Relaxed crystal structures

Er2Cu4P5 (I4/mmm), relaxed in r2SCAN:
{"group": "I4/mmm", "cell": {"a": 3.736, "c": 24.681}, "sites": [["Er", "4e", 0, 0, 0.1612], ["Cu", "8g", 0, 0.5, 0.057], ["P", "2a", 0, 0, 0], ["P", "4d", 0, 0.5, 0.25], ["P", "4e", 0, 0, 0.3841]]}

ErP (Fm-3m), relaxed in r2SCAN:
{"group": "Fm-3m", "cell": {"a": 5.603}, "sites": [["Er", "4a", 0, 0, 0], ["P", "4b", 0.5, 0.5, 0.5]]}

Er2CuP2 (P63/mmc), relaxed in r2SCAN:
{"group": "P6_3/mmc", "cell": {"a": 3.936, "c": 13.956}, "sites": [["Er", "4f", "1/3", "2/3", 0.1096], ["Cu", "2b", 0, 0, 0.25], ["P", "2a", 0, 0, 0], ["P", "2d", "1/3", "2/3", 0.75]]}

ErCu2P2 (P-3m1), relaxed in r2SCAN:
{"group": "P-3m1", "cell": {"a": 3.87, "c": 6.353}, "sites": [["Er", "1a", 0, 0, 0], ["Cu", "2d", "1/3", "2/3", 0.6351], ["P", "2d", "1/3", "2/3", 0.2634]]}
